Relaxed point defects in Nb5Ge (Cmmm)

Each is one defect in a periodic cell, named by the atoms that it adds and removes. Nearby atoms may have rearranged, and its site needn't be the most stable one. Unless it was free, the lattice is the bulk crystal's, which may come from another functional.

One interstitial Fe atom (FeGe12Nb60, net moment 1 μB), relaxed in r2SCAN with the lattice free:
73
Lattice="-6.6484 6.8633 -6.9839 -6.6483 -6.8633 -6.9839 -26.5934 0 -13.9678" pbc="T T T"
Ge -37.673 0.011 -26.194
Nb -35.45 0.014 -24.458
Ge -33.192 -0.011 -22.647
Nb -33.253 -2.31 -20.983
Nb -30.889 -0.057 -20.878
Nb -26.715 -0.057 -20.878
Nb -33.209 2.259 -20.932
Nb -28.802 -4.652 -19.21
Nb -31.072 -2.316 -19.21
Nb -26.532 -2.316 -19.21
Fe -28.802 -1.509 -19.21
Ge -24.427 -0.046 -19.21
Ge -28.802 0.699 -19.21
Nb -31.029 2.256 -19.21
Nb -26.575 2.256 -19.21
Nb -28.802 4.737 -19.21
Nb -26.715 -0.057 -17.542
Nb -22.153 -0.02 -17.499
Nb -24.394 2.259 -17.488
Nb -26.579 4.615 -17.456
Nb -26.554 -4.626 -17.426
Nb -24.351 -2.31 -17.437
Nb -28.802 2.444 -17.324
Nb -28.802 -2.503 -17.153
Nb -22.153 -2.165 -15.75
Ge -24.412 -0.011 -15.773
Ge -19.895 -0.011 -15.773
Nb -22.153 2.12 -15.801
Nb -24.418 4.636 -15.782
Nb -24.363 -4.7 -15.712
Nb -26.537 -2.227 -15.654
Nb -26.593 2.163 -15.725
Nb -22.153 4.36 -14.283
Nb -22.153 -4.419 -14.113
Nb -24.376 -2.248 -13.981
Nb -19.931 -2.248 -13.981
Nb -22.153 0.014 -13.962
Nb -17.708 -0.018 -13.952
Nb -13.302 -0.018 -13.952
Nb -24.402 2.237 -14.01
Nb -19.905 2.237 -14.01
Nb -15.505 2.256 -13.959
Nb -17.746 -4.604 -13.948
Nb -15.505 -2.309 -13.918
Nb -15.505 -4.683 -12.226
Nb -17.73 -2.21 -12.226
Nb -13.281 -2.21 -12.226
Ge -19.93 0.011 -12.226
Ge -15.505 -0.005 -12.226
Nb -17.718 2.163 -12.226
Nb -13.292 2.163 -12.226
Nb -15.505 4.634 -12.226
Nb -13.264 -4.604 -10.504
Nb -15.505 -2.309 -10.535
Nb -11.079 -2.248 -10.472
Nb -17.708 -0.018 -10.501
Nb -13.302 -0.018 -10.501
Nb -15.505 2.256 -10.493
Nb -13.308 4.553 -10.453
Nb -11.105 2.237 -10.442
Nb -13.24 -2.227 -8.799
Ge -15.505 0 -8.757
Nb -11.066 -4.7 -8.741
Nb -8.857 -2.165 -8.702
Ge -11.115 -0.011 -8.679
Nb -8.857 2.12 -8.652
Nb -13.296 2.163 -8.728
Nb -11.122 4.636 -8.67
Nb -11.054 -2.31 -7.015
Nb -8.857 -0.02 -6.954
Ge -6.584 -0.046 -5.242
Nb -4.296 -0.057 -3.574
Ge -2.208 0 -1.727
